Relaxed structures from a DFT study of C on B's site beside an adatom of H in free-standing monolayer h-BN

They can include metastable forms and reference structures, such as a clean host or a free molecule. Learned potentials proposed many of the starting structures, and made any amorphous part.

A slab (B80CHN81, charge +2), relaxed in r2SCAN+rVV10:
163
Lattice="22.4948 0 0 -11.2474 19.4811 0 0 0 16" pbc="T T F"
B 8.755 2.169 7.248
B 11.247 2.168 7.242
N 8.75 3.609 7.229
N 11.248 3.608 7.223
N 13.746 3.608 7.235
B 7.507 4.334 7.231
B 10.001 4.332 7.217
B 12.494 4.332 7.22
B 14.988 4.334 7.241
N 5.002 5.772 7.247
N 7.501 5.773 7.217
N 9.999 5.772 7.203
N 12.497 5.772 7.208
N 14.996 5.772 7.232
B 6.256 6.497 7.227
B 8.752 6.494 7.205
B 11.248 6.494 7.201
B 13.744 6.495 7.216
B 16.24 6.497 7.247
N 6.25 7.936 7.223
N 8.749 7.936 7.201
N 11.248 7.936 7.198
N 13.747 7.936 7.215
N 16.246 7.936 7.247
B 5.002 8.657 7.24
B 7.501 8.656 7.213
B 9.999 8.654 7.2
B 12.497 8.654 7.208
B 14.995 8.657 7.234
N 5 10.1 7.245
N 7.499 10.1 7.221
N 9.998 10.1 7.209
N 12.497 10.1 7.217
N 14.996 10.101 7.243
B 6.249 10.818 7.24
B 8.748 10.813 7.223
B 11.248 10.812 7.219
B 13.747 10.816 7.237
N 8.749 12.264 7.246
N 11.248 12.264 7.241
B 5.011 0.009 7.31
B 7.504 0.004 7.285
B 9.998 0.003 7.271
B 12.493 0.003 7.272
B 14.987 0.005 7.295
B 17.475 0.01 7.349
N 2.509 1.448 7.338
N 5.003 1.446 7.294
N 7.5 1.445 7.266
N 9.998 1.444 7.252
N 12.497 1.444 7.254
N 14.995 1.444 7.275
N 17.494 1.444 7.319
B 3.782 2.183 7.303
B 6.265 2.173 7.269
B 13.739 2.169 7.253
B 16.229 2.173 7.283
B 18.714 2.185 7.329
N 1.249 3.587 7.327
N 3.754 3.609 7.285
N 6.252 3.609 7.251
N 16.245 3.608 7.263
N 18.745 3.606 7.305
B 0.006 4.331 7.336
B 2.513 4.334 7.297
B 5.014 4.339 7.259
B 17.483 4.338 7.276
B 19.988 4.329 7.323
N -2.496 5.758 7.305
N 0.001 5.755 7.314
N 2.5 5.763 7.283
N 17.495 5.77 7.267
B -1.25 6.492 7.307
B 1.254 6.493 7.293
B 3.756 6.495 7.26
B 18.742 6.493 7.283
N -3.749 7.93 7.28
N -1.249 7.926 7.297
N 1.25 7.928 7.284
N 3.75 7.932 7.255
B -2.501 8.656 7.289
B 0 8.656 7.29
B 2.502 8.657 7.269
B 17.494 8.657 7.266
N -5 10.1 7.272
N -2.501 10.097 7.289
N 0 10.096 7.288
N 2.5 10.097 7.27
B -3.751 10.821 7.285
B -1.251 10.821 7.291
B 1.25 10.821 7.281
B 3.75 10.82 7.262
B 16.245 10.821 7.264
N -6.253 12.269 7.28
N -3.753 12.266 7.294
N -1.252 12.264 7.294
N 1.25 12.264 7.285
N 3.751 12.265 7.273
N 6.251 12.266 7.26
N 13.745 12.266 7.257
B -5.001 12.986 7.294
B -2.501 12.987 7.297
B -0.001 12.986 7.292
B 2.499 12.985 7.285
B 4.998 12.983 7.278
B 7.498 12.976 7.268
B 9.997 12.968 7.258
B 12.499 12.971 7.261
B 14.995 12.984 7.28
N -7.509 14.44 7.307
N -5.007 14.435 7.308
N -2.504 14.432 7.302
N -0.001 14.431 7.295
N 2.502 14.432 7.295
N 5.005 14.433 7.302
N 7.504 14.433 7.307
N 9.998 14.428 7.298
N 12.496 14.43 7.293
B 6.246 15.144 7.324
B 8.747 15.128 7.332
B 11.249 15.114 7.314
B 13.744 15.145 7.32
B -6.25 15.151 7.316
B -3.75 15.153 7.307
B -1.251 15.152 7.298
B 1.248 15.152 7.295
B 3.747 15.15 7.305
N -6.262 16.604 7.328
N -3.756 16.599 7.307
N -1.252 16.597 7.295
N 1.251 16.597 7.294
N 3.754 16.598 7.313
B -7.493 17.32 7.345
B -4.997 17.32 7.314
B -2.499 17.319 7.296
B -0.002 17.318 7.289
B 2.495 17.318 7.299
B 4.991 17.317 7.335
N -7.516 18.768 7.338
N -5.006 18.764 7.304
N -2.502 18.762 7.284
N -0.001 18.761 7.277
N 2.501 18.761 7.288
N 5.004 18.763 7.327
B 2.532 0.032 7.357
N 0.015 1.372 7.43
N 19.991 1.445 7.393
B 1.294 2.176 7.352
B 21.222 2.167 7.404
N -1.24 3.576 7.361
N -8.77 16.618 7.363
N 6.259 16.6 7.359
N 8.759 16.605 7.411
N 11.247 16.59 7.384
B 7.486 17.309 7.404
B 12.488 17.294 7.402
N -10.052 18.807 7.431
N 7.513 18.764 7.42
C 0.076 0.043 7.501
B 19.931 0.047 7.466
B 10.007 17.236 7.459
N 10.057 18.792 7.77
H 10.025 18.771 8.802

A slab (B80CHN81), relaxed in r2SCAN+rVV10:
163
Lattice="22.4948 0 0 -11.2474 19.4811 0 0 0 16" pbc="T T F"
N -1.249 7.931 7.135
N 1.249 7.931 7.137
B -2.498 8.655 7.133
B 0 8.654 7.123
B 2.499 8.655 7.137
N -4.999 10.101 7.143
N -2.499 10.099 7.115
N 0 10.099 7.105
N 2.5 10.099 7.119
N 4.999 10.101 7.15
B -3.749 10.822 7.122
B -1.25 10.821 7.102
B 1.25 10.821 7.104
B 3.75 10.822 7.128
N -3.751 12.266 7.114
N -1.25 12.265 7.093
N 1.251 12.265 7.095
N 3.751 12.266 7.12
B -5.001 12.989 7.132
B -2.5 12.988 7.101
B 0 12.987 7.092
B 2.501 12.988 7.106
B 5.001 12.989 7.139
N -5.003 14.433 7.133
N -2.501 14.431 7.104
N 0 14.431 7.095
N 2.502 14.431 7.108
N 5.003 14.433 7.141
B -3.752 15.153 7.122
B -1.251 15.152 7.103
B 1.251 15.152 7.105
B 3.752 15.153 7.128
N -3.753 16.597 7.136
N -1.251 16.596 7.118
N 1.251 16.596 7.12
N 3.754 16.597 7.141
B -2.502 17.317 7.136
B 0 17.317 7.128
B 2.503 17.317 7.139
N 0 18.76 7.149
B 4.987 0 7.229
B 7.493 -0.001 7.184
B 9.996 -0.001 7.164
B 12.499 -0.001 7.164
B 15.003 -0.001 7.187
B 17.509 0 7.232
N 7.495 1.442 7.206
N 9.997 1.442 7.184
N 12.498 1.442 7.185
N 15 1.442 7.207
B 6.245 2.163 7.234
B 8.746 2.163 7.201
B 11.248 2.164 7.191
B 13.749 2.163 7.201
B 16.25 2.163 7.235
N -1.243 3.59 7.239
N 1.243 3.59 7.238
N 6.246 3.606 7.234
N 8.747 3.607 7.212
N 11.248 3.607 7.204
N 13.748 3.607 7.211
N 16.249 3.606 7.234
B -2.493 4.318 7.227
B 0 4.318 7.214
B 2.494 4.318 7.227
B 4.996 4.326 7.233
B 7.497 4.328 7.219
B 9.997 4.328 7.209
B 12.498 4.328 7.208
B 14.999 4.328 7.218
B 17.499 4.326 7.232
N -2.496 5.763 7.186
N 0 5.763 7.174
N 2.496 5.763 7.188
N 4.997 5.769 7.205
N 7.497 5.771 7.212
N 9.998 5.772 7.212
N 12.498 5.772 7.211
N 14.998 5.771 7.209
N 17.498 5.769 7.203
B -3.746 6.488 7.181
B -1.248 6.487 7.163
B 1.249 6.487 7.164
B 3.746 6.488 7.184
B 6.247 6.492 7.2
B 8.747 6.493 7.209
B 11.248 6.493 7.211
B 13.748 6.493 7.206
B 16.248 6.492 7.197
N -3.747 7.933 7.155
N 3.748 7.933 7.159
N 6.248 7.936 7.184
N 8.748 7.937 7.204
N 11.248 7.937 7.21
N 13.748 7.937 7.2
N 16.247 7.936 7.179
B -4.997 8.657 7.158
B 4.998 8.657 7.164
B 7.498 8.658 7.191
B 9.998 8.659 7.208
B 12.498 8.659 7.206
B 14.997 8.658 7.186
N 7.499 10.102 7.185
N 9.998 10.103 7.21
N 12.497 10.103 7.207
N 14.997 10.102 7.178
B -6.249 10.824 7.157
B 6.249 10.824 7.165
B 8.748 10.825 7.2
B 11.248 10.825 7.217
B 13.747 10.825 7.195
N -6.251 12.269 7.153
N 6.251 12.269 7.161
N 8.749 12.269 7.206
N 11.248 12.268 7.232
N 13.746 12.269 7.2
B -7.501 12.993 7.179
B 7.501 12.992 7.186
B 9.998 12.991 7.233
B 12.497 12.991 7.23
N -7.504 14.438 7.184
N 7.504 14.437 7.192
B -8.754 15.162 7.225
B -6.253 15.156 7.161
B 6.253 15.156 7.169
B 8.755 15.162 7.231
N -8.76 16.609 7.237
N -6.256 16.599 7.173
N 6.256 16.599 7.18
N 8.76 16.609 7.244
B -7.507 17.322 7.214
B -5.005 17.318 7.164
B 5.005 17.318 7.169
B 7.507 17.321 7.22
N -7.516 18.762 7.24
N -5.008 18.761 7.189
N -2.503 18.76 7.159
N 2.504 18.76 7.161
N 5.008 18.761 7.192
N 7.517 18.762 7.245
B 2.479 0.003 7.333
B 20.017 0.003 7.336
N 4.995 1.442 7.261
N 17.501 1.442 7.263
B 1.243 2.144 7.331
B 21.253 2.144 7.333
B 3.746 2.162 7.3
B 18.75 2.162 7.302
N 3.746 3.604 7.26
N 18.749 3.604 7.26
N 9.999 14.435 7.261
N 12.496 14.435 7.257
B 11.248 15.156 7.3
B 10.011 17.333 7.335
B 12.484 17.333 7.331
N 0 1.412 7.386
N 2.498 1.442 7.372
N 19.997 1.442 7.374
N 11.248 16.597 7.372
N -10.024 18.774 7.387
N 10.024 18.774 7.39
C 0.001 0 7.805
H 0.002 0.002 8.908

A slab (B80CHN81, charge +1, net moment 1 μB), relaxed in r2SCAN+rVV10:
163
Lattice="22.4948 0 0 -11.2474 19.4811 0 0 0 16" pbc="T T F"
B -2.499 8.656 7.15
B 0 8.655 7.145
N -2.499 10.099 7.137
N 0 10.099 7.132
N 2.5 10.099 7.138
B -3.749 10.823 7.141
B -1.25 10.822 7.13
B 1.25 10.822 7.13
B 3.75 10.823 7.142
N -3.75 12.266 7.138
N -1.25 12.265 7.125
N 1.251 12.265 7.125
N 3.751 12.266 7.138
B -2.5 12.988 7.131
B 0 12.987 7.123
B 2.501 12.988 7.13
N -2.501 14.431 7.133
N 0 14.431 7.125
N 2.502 14.431 7.132
B -3.751 15.153 7.147
B -1.25 15.152 7.131
B 1.251 15.152 7.131
B 3.752 15.153 7.145
N -1.251 16.596 7.139
N 1.251 16.596 7.138
B 0 17.317 7.143
B 4.99 0 7.231
B 7.494 0 7.185
B 9.997 0 7.162
B 12.499 0 7.161
B 15.001 0 7.182
B 17.505 0 7.227
N 7.496 1.443 7.195
N 9.997 1.443 7.171
N 12.498 1.443 7.17
N 15 1.443 7.192
N 17.501 1.442 7.248
B 6.248 2.164 7.22
B 8.747 2.164 7.183
B 11.248 2.164 7.171
B 13.748 2.164 7.181
B 16.248 2.164 7.217
N -1.243 3.591 7.244
N 1.244 3.591 7.245
N 6.246 3.606 7.215
N 8.747 3.607 7.186
N 11.248 3.607 7.175
N 13.748 3.607 7.183
N 16.249 3.606 7.212
N 18.749 3.604 7.248
B -2.495 4.321 7.226
B 0 4.322 7.224
B 2.495 4.321 7.229
B 4.998 4.328 7.22
B 7.498 4.329 7.195
B 9.998 4.329 7.178
B 12.498 4.329 7.177
B 14.997 4.329 7.192
B 17.497 4.328 7.216
N -2.496 5.764 7.191
N 0 5.763 7.188
N 2.497 5.764 7.193
N 4.997 5.77 7.194
N 7.497 5.771 7.185
N 9.998 5.772 7.177
N 12.498 5.772 7.176
N 14.998 5.771 7.183
N 17.498 5.77 7.191
B -3.747 6.49 7.181
B -1.249 6.489 7.176
B 1.249 6.489 7.177
B 3.747 6.49 7.183
B 6.248 6.493 7.182
B 8.748 6.493 7.178
B 11.248 6.494 7.175
B 13.747 6.493 7.176
B 16.247 6.493 7.18
N -3.748 7.933 7.161
N -1.249 7.932 7.153
N 1.25 7.932 7.154
N 3.748 7.933 7.163
N 6.248 7.936 7.17
N 8.748 7.937 7.174
N 11.248 7.937 7.176
N 13.747 7.937 7.173
N 16.247 7.936 7.168
B -4.998 8.657 7.159
B 2.499 8.656 7.151
B 4.998 8.657 7.161
B 7.498 8.658 7.17
B 9.998 8.658 7.177
B 12.497 8.658 7.177
B 14.997 8.658 7.169
N -4.999 10.101 7.151
N 5 10.101 7.152
N 7.499 10.102 7.169
N 9.998 10.103 7.183
N 12.497 10.103 7.183
N 14.996 10.102 7.168
B -6.249 10.824 7.16
B 6.249 10.824 7.16
B 8.748 10.824 7.181
B 11.248 10.823 7.192
B 13.747 10.824 7.18
N -6.251 12.269 7.162
N 6.251 12.269 7.162
N 8.749 12.268 7.192
N 11.248 12.269 7.212
N 13.746 12.268 7.192
B -7.5 12.991 7.182
B -5 12.989 7.151
B 5.001 12.989 7.15
B 7.501 12.991 7.182
B 9.998 12.989 7.217
B 12.497 12.989 7.217
N -7.504 14.437 7.193
N -5.002 14.433 7.155
N 5.003 14.433 7.154
N 7.504 14.437 7.192
N 9.999 14.435 7.248
N 12.496 14.435 7.249
B -8.752 15.16 7.228
B -6.252 15.155 7.178
B 6.252 15.155 7.176
B 8.753 15.16 7.227
N -8.759 16.609 7.246
N -6.256 16.599 7.19
N -3.753 16.597 7.156
N 3.754 16.597 7.154
N 6.256 16.599 7.188
N 8.759 16.609 7.245
B -7.504 17.32 7.226
B -5.003 17.318 7.179
B -2.501 17.317 7.152
B 2.502 17.317 7.151
B 5.004 17.318 7.176
B 7.505 17.32 7.224
N -7.515 18.762 7.248
N -5.007 18.761 7.195
N -2.503 18.76 7.165
N 0 18.76 7.153
N 2.503 18.76 7.163
N 5.008 18.761 7.192
N 7.516 18.762 7.245
B 2.486 0.004 7.329
B 20.009 0.004 7.327
N 4.995 1.442 7.252
B 1.247 2.151 7.328
B 3.75 2.165 7.289
B 18.745 2.165 7.286
B 21.248 2.151 7.327
N 3.746 3.604 7.251
B 11.248 15.151 7.286
B 10.008 17.326 7.327
B 12.487 17.326 7.328
N 0 1.414 7.38
N 2.498 1.442 7.359
N 19.998 1.442 7.356
N 11.248 16.597 7.356
N -10.023 18.774 7.381
N 10.023 18.774 7.38
C 0 0 7.767
H -0.001 0 8.877

A slab (B80CHN81, charge +1, net moment 1 μB), relaxed in r2SCAN+rVV10:
163
Lattice="22.4948 0 0 -11.2474 19.4811 0 0 0 16" pbc="T T F"
H 9.945 17.284 7.122
B 10.019 17.312 8.475
N 8.751 16.604 8.721
N 11.263 16.586 8.716
N 10.068 18.818 8.732
C -0.004 0.007 8.765
B 2.494 0.02 8.793
B 4.993 0.005 8.828
B 7.496 0.002 8.846
B 12.498 0.001 8.849
B 15 0.002 8.835
B 17.504 0.005 8.802
B 20.006 0.025 8.773
N 0.003 1.377 8.81
N 2.499 1.444 8.812
N 4.996 1.444 8.831
N 7.496 1.444 8.845
N 15 1.444 8.842
N 17.502 1.443 8.825
N 19.998 1.447 8.819
B 1.266 2.155 8.823
B 3.763 2.173 8.828
B 6.254 2.168 8.841
B 8.75 2.166 8.85
B 16.243 2.168 8.842
B 18.734 2.175 8.834
B 21.233 2.156 8.825
N -1.241 3.584 8.845
N 1.243 3.583 8.841
N 3.748 3.605 8.84
N 6.248 3.607 8.845
B 0.001 4.324 8.849
B 2.501 4.324 8.845
B 5.004 4.332 8.846
B 7.502 4.331 8.85
N 8.749 7.937 8.85
B 7.499 8.657 8.848
B 9.999 8.656 8.848
N 7.499 10.101 8.841
N 9.999 10.102 8.838
B 6.249 10.821 8.843
B 8.749 10.819 8.832
B 11.248 10.819 8.838
N 6.251 12.267 8.835
N 8.75 12.268 8.813
N 11.248 12.267 8.82
B 5 12.987 8.839
B 7.499 12.985 8.817
B 9.999 12.981 8.796
B 12.5 12.981 8.83
N -7.505 14.439 8.847
N 5.004 14.434 8.831
N 7.503 14.435 8.8
N 10 14.434 8.754
N 12.499 14.43 8.814
B 8.748 15.147 8.754
B 11.255 15.137 8.76
B -8.751 15.155 8.826
B 3.75 15.154 8.841
B 6.25 15.152 8.811
N -8.763 16.615 8.815
N -6.26 16.603 8.844
N 3.755 16.599 8.837
N 6.257 16.602 8.803
B -7.502 17.321 8.826
B -5.002 17.32 8.847
B 2.5 17.319 8.845
B 4.999 17.32 8.821
B 7.496 17.32 8.758
B 12.483 17.309 8.761
N -10.062 18.799 8.754
N -7.526 18.767 8.812
N -5.011 18.764 8.84
N 2.505 18.762 8.844
N 5.013 18.763 8.817
N 7.53 18.766 8.762
B 9.997 0.001 8.852
N 9.998 1.444 8.852
N 12.499 1.444 8.851
B 11.248 2.166 8.853
B 13.746 2.166 8.851
N 8.748 3.608 8.851
N 11.248 3.608 8.856
N 13.748 3.608 8.858
N 16.249 3.607 8.856
N 18.748 3.606 8.852
B -2.499 4.324 8.856
B 9.999 4.33 8.854
B 12.497 4.33 8.859
B 14.995 4.331 8.861
B 17.492 4.333 8.86
N -2.495 5.761 8.867
N 0.001 5.759 8.861
N 2.497 5.761 8.854
N 4.999 5.77 8.851
N 7.499 5.772 8.851
N 9.998 5.772 8.855
N 12.498 5.772 8.862
N 14.998 5.772 8.867
N 17.498 5.771 8.87
B -3.748 6.491 8.872
B -1.249 6.49 8.868
B 1.251 6.49 8.86
B 3.75 6.491 8.854
B 6.251 6.494 8.851
B 8.75 6.494 8.852
B 11.248 6.493 8.858
B 13.747 6.494 8.865
B 16.245 6.495 8.871
N -3.747 7.932 8.877
N -1.249 7.93 8.874
N 1.25 7.929 8.866
N 3.748 7.932 8.857
N 6.249 7.936 8.851
N 11.248 7.937 8.855
N 13.748 7.937 8.866
N 16.247 7.936 8.874
B -4.998 8.658 8.876
B -2.499 8.656 8.877
B 0.001 8.656 8.871
B 2.5 8.656 8.862
B 4.999 8.656 8.853
B 12.498 8.657 8.859
B 14.997 8.658 8.87
N -4.999 10.101 8.876
N -2.499 10.099 8.878
N 0 10.098 8.872
N 2.5 10.098 8.862
N 5 10.1 8.851
N 12.498 10.102 8.853
N 14.997 10.102 8.868
B -6.249 10.823 8.871
B -3.749 10.823 8.876
B -1.25 10.822 8.875
B 1.25 10.822 8.867
B 3.75 10.822 8.855
B 13.748 10.82 8.858
N -6.251 12.27 8.867
N -3.751 12.267 8.873
N -1.25 12.266 8.872
N 1.251 12.266 8.864
N 3.751 12.266 8.851
N 13.747 12.267 8.851
B -7.499 12.989 8.856
B -5 12.989 8.868
B -2.5 12.988 8.871
B 0 12.988 8.867
B 2.5 12.988 8.856
N -5.005 14.436 8.862
N -2.502 14.433 8.866
N 0 14.432 8.863
N 2.502 14.433 8.852
B -6.251 15.155 8.852
B -3.751 15.154 8.862
B -1.251 15.154 8.862
B 1.25 15.153 8.856
N -3.756 16.599 8.855
N -1.252 16.598 8.857
N 1.252 16.597 8.852
B -2.501 17.319 8.854
B 0 17.318 8.854
N -2.504 18.762 8.851
N 0.001 18.761 8.852

A slab (B80CHN81, charge +2), relaxed in HSE06:
163
Lattice="22.4557 0 0 -11.2278 19.4472 0 0 0 16" pbc="T T F"
N 7.487 1.443 7.249
N 9.981 1.442 7.247
B 8.74 2.165 7.243
B 11.228 2.164 7.244
N 6.241 3.603 7.243
N 8.735 3.603 7.236
N 11.229 3.602 7.237
N 13.723 3.602 7.242
B 5.006 4.331 7.248
B 7.495 4.327 7.236
B 9.984 4.324 7.234
B 12.473 4.325 7.237
B 14.963 4.327 7.244
N 4.993 5.762 7.245
N 7.488 5.763 7.235
N 9.982 5.763 7.232
N 12.476 5.763 7.234
N 14.97 5.763 7.241
B 6.245 6.486 7.24
B 8.737 6.483 7.234
B 11.229 6.483 7.233
B 13.72 6.484 7.237
B 16.213 6.486 7.247
N 6.24 7.923 7.244
N 8.734 7.923 7.237
N 11.229 7.923 7.236
N 13.723 7.923 7.24
N 16.218 7.922 7.249
B 7.488 8.641 7.243
B 9.982 8.639 7.239
B 12.476 8.64 7.239
B 14.969 8.642 7.246
N 9.981 10.083 7.246
N 12.476 10.083 7.246
B 11.229 10.794 7.249
B 2.525 0.032 7.323
B 5.001 0.009 7.278
B 7.49 0.005 7.26
B 9.981 0.003 7.257
B 12.472 0.003 7.264
B 14.962 0.005 7.283
B 17.446 0.011 7.327
N 2.504 1.445 7.305
N 4.994 1.444 7.265
N 12.476 1.442 7.253
N 14.97 1.442 7.266
N 17.465 1.442 7.296
B 1.291 2.171 7.321
B 3.775 2.179 7.275
B 6.254 2.169 7.251
B 13.716 2.166 7.252
B 16.202 2.17 7.269
B 18.683 2.181 7.302
N -1.237 3.57 7.328
N 1.247 3.581 7.298
N 3.748 3.602 7.263
N 16.217 3.602 7.254
N 18.713 3.6 7.28
B 0.006 4.323 7.305
B 2.509 4.326 7.273
B 17.453 4.331 7.26
B 19.954 4.322 7.294
N -2.491 5.748 7.279
N 0.002 5.745 7.286
N 2.496 5.753 7.265
N 17.466 5.761 7.255
B -1.248 6.481 7.28
B 1.252 6.482 7.273
B 3.75 6.484 7.254
B 18.71 6.482 7.264
N -3.741 7.917 7.262
N -1.246 7.913 7.273
N 1.248 7.914 7.268
N 3.744 7.919 7.255
B -4.992 8.643 7.256
B -2.496 8.642 7.268
B 0.001 8.641 7.271
B 2.498 8.642 7.263
B 4.993 8.642 7.252
N -4.991 10.083 7.261
N -2.496 10.08 7.269
N 0 10.079 7.272
N 2.496 10.08 7.268
N 4.992 10.082 7.261
N 7.487 10.083 7.253
N 14.97 10.084 7.252
B -6.239 10.803 7.259
B -3.744 10.803 7.267
B -1.248 10.803 7.273
B 1.248 10.802 7.273
B 3.744 10.802 7.269
B 6.239 10.799 7.263
B 8.734 10.795 7.255
B 13.724 10.797 7.252
N -6.242 12.248 7.268
N -3.746 12.246 7.272
N -1.249 12.244 7.277
N 1.249 12.243 7.279
N 3.746 12.245 7.28
N 6.241 12.245 7.278
N 8.734 12.243 7.27
N 11.228 12.243 7.261
N 13.722 12.245 7.263
B 9.98 12.946 7.275
B 12.477 12.949 7.268
B -4.992 12.965 7.274
B -2.496 12.965 7.276
B -0.001 12.964 7.28
B 2.495 12.963 7.284
B 4.99 12.961 7.287
B 7.485 12.954 7.285
B 14.969 12.962 7.272
N -7.496 14.416 7.287
N -4.998 14.411 7.281
N -2.499 14.408 7.278
N 0 14.406 7.282
N 2.499 14.407 7.292
N 4.997 14.409 7.305
N 7.492 14.408 7.312
N 9.982 14.403 7.302
N 12.474 14.405 7.288
B -6.239 15.126 7.288
B -3.744 15.127 7.279
B -1.249 15.126 7.278
B 1.247 15.126 7.286
B 3.741 15.125 7.301
B 6.236 15.119 7.322
B 8.733 15.103 7.33
B 11.23 15.089 7.308
B 13.72 15.12 7.302
N -8.755 16.591 7.335
N -6.252 16.576 7.294
N -3.75 16.571 7.276
N -1.25 16.568 7.275
N 1.249 16.568 7.284
N 3.749 16.57 7.305
N 6.249 16.572 7.347
B -7.481 17.291 7.312
B -4.988 17.29 7.28
B -2.495 17.289 7.271
B -0.001 17.288 7.274
B 2.492 17.288 7.289
B 4.983 17.288 7.322
N -7.504 18.736 7.303
N -4.998 18.732 7.272
N -2.498 18.729 7.262
N 0 18.729 7.265
N 2.497 18.729 7.278
N 4.996 18.731 7.31
B 19.899 0.048 7.435
N 0.015 1.367 7.397
N 19.957 1.443 7.36
B 21.186 2.163 7.37
N 8.746 16.577 7.395
N 11.228 16.562 7.365
B 9.991 17.209 7.437
B 7.474 17.28 7.385
B 12.467 17.266 7.374
N 7.502 18.732 7.393
N -10.037 18.777 7.399
C 0.075 0.043 7.47
N 10.043 18.764 7.737
H 10.009 18.745 8.768

A slab (B80CHN81, charge +1, net moment 1 μB), relaxed in HSE06:
163
Lattice="22.4557 0 0 -11.2278 19.4472 0 0 0 16" pbc="T T F"
H 9.893 17.245 7.128
B 10.003 17.286 8.508
N 9.983 14.41 8.728
B 8.735 15.119 8.731
B 11.235 15.111 8.745
N 8.737 16.577 8.716
N 11.243 16.56 8.716
N 10.053 18.785 8.746
C -0.002 0.007 8.784
B 2.489 0.02 8.813
B 4.984 0.004 8.841
B 7.483 0.002 8.849
B 9.98 0.001 8.847
B 12.477 0.001 8.84
B 14.974 0.002 8.828
B 17.474 0.005 8.805
B 19.972 0.025 8.787
N 0.003 1.371 8.83
N 2.495 1.441 8.832
N 4.987 1.441 8.842
N 7.483 1.441 8.847
N 9.98 1.441 8.846
N 12.477 1.441 8.844
N 14.974 1.441 8.839
N 17.471 1.441 8.834
N 19.963 1.444 8.837
B 1.264 2.15 8.841
B 3.756 2.169 8.841
B 6.243 2.164 8.843
B 8.735 2.162 8.844
B 11.229 2.162 8.844
B 13.722 2.162 8.844
B 16.215 2.164 8.845
B 18.702 2.171 8.847
B 21.197 2.151 8.844
N 3.742 3.599 8.844
N 6.237 3.601 8.838
N 8.733 3.601 8.836
N 11.229 3.601 8.84
N 13.725 3.601 8.848
B 2.497 4.316 8.848
B 4.996 4.325 8.837
B 7.489 4.323 8.832
B 9.982 4.322 8.833
B 12.475 4.322 8.841
N 2.493 5.75 8.844
N 4.99 5.76 8.829
N 7.486 5.762 8.82
N 9.981 5.762 8.822
N 12.476 5.762 8.835
B 1.249 6.478 8.85
B 3.744 6.479 8.831
B 6.24 6.483 8.817
B 8.735 6.482 8.813
B 11.229 6.482 8.822
B 13.723 6.483 8.842
N 1.248 7.915 8.843
N 3.742 7.918 8.821
N 6.238 7.922 8.804
N 8.734 7.923 8.799
N 11.229 7.923 8.811
N 13.724 7.923 8.835
B 0.001 8.64 8.849
B 2.496 8.641 8.827
B 4.991 8.641 8.806
B 7.487 8.642 8.794
B 9.982 8.641 8.797
B 12.476 8.642 8.818
B 14.971 8.643 8.844
N 0.001 10.08 8.842
N 2.496 10.081 8.819
N 4.991 10.082 8.796
N 7.487 10.084 8.782
N 9.981 10.084 8.783
N 12.476 10.084 8.809
N 14.971 10.084 8.839
B -6.238 10.804 8.848
B -1.247 10.803 8.849
B 1.248 10.803 8.828
B 3.743 10.803 8.804
B 6.239 10.802 8.785
B 8.734 10.801 8.775
B 11.229 10.8 8.79
B 13.724 10.801 8.823
N -6.24 12.248 8.846
N -1.248 12.244 8.844
N 1.249 12.244 8.823
N 3.745 12.245 8.8
N 6.241 12.246 8.779
N 8.735 12.246 8.762
N 11.229 12.246 8.777
N 13.723 12.246 8.819
B -7.486 12.966 8.834
B -2.496 12.966 8.85
B 0 12.965 8.834
B 2.496 12.965 8.811
B 4.992 12.964 8.788
B 7.486 12.962 8.767
B 9.982 12.958 8.755
B 12.478 12.958 8.797
N -7.492 14.415 8.834
N -2.498 14.408 8.849
N 0 14.407 8.834
N 2.498 14.407 8.813
N 4.996 14.409 8.788
N 7.491 14.41 8.761
N 12.477 14.406 8.792
B -8.736 15.129 8.815
B -6.24 15.129 8.845
B -1.248 15.127 8.843
B 1.248 15.127 8.825
B 3.744 15.127 8.804
B 6.239 15.126 8.776
N -8.748 16.587 8.817
N -6.249 16.575 8.846
N -1.249 16.569 8.844
N 1.25 16.568 8.829
N 3.749 16.57 8.811
N 6.247 16.573 8.782
B -7.489 17.291 8.833
B -4.993 17.29 8.85
B -2.497 17.288 8.849
B 0 17.288 8.839
B 2.496 17.288 8.824
B 4.991 17.29 8.803
B 7.482 17.291 8.752
B 12.461 17.281 8.77
N -7.513 18.735 8.828
N -5.002 18.731 8.848
N 0.001 18.729 8.843
N 2.501 18.729 8.831
N 5.005 18.731 8.811
N 7.517 18.734 8.769
N -10.046 18.768 8.776
N -1.238 3.577 8.861
N 1.241 3.576 8.853
N 16.22 3.601 8.857
N 18.716 3.599 8.865
B -2.494 4.316 8.868
B 0.002 4.316 8.86
B 14.969 4.323 8.854
B 17.462 4.325 8.865
N 0.001 5.748 8.861
N -2.491 5.751 8.872
N 14.972 5.762 8.854
N 17.467 5.76 8.869
B -3.742 6.48 8.871
B -1.246 6.478 8.866
B 16.217 6.484 8.861
N -3.741 7.918 8.868
N -1.246 7.915 8.862
N 16.219 7.922 8.857
B -4.99 8.642 8.862
B -2.494 8.641 8.863
N -4.99 10.083 8.857
N -2.495 10.081 8.858
B -3.743 10.804 8.857
N -3.745 12.246 8.854
B -4.991 12.966 8.851
N -4.996 14.41 8.851
B -3.745 15.128 8.851
N -3.749 16.57 8.852
N -2.5 18.729 8.85
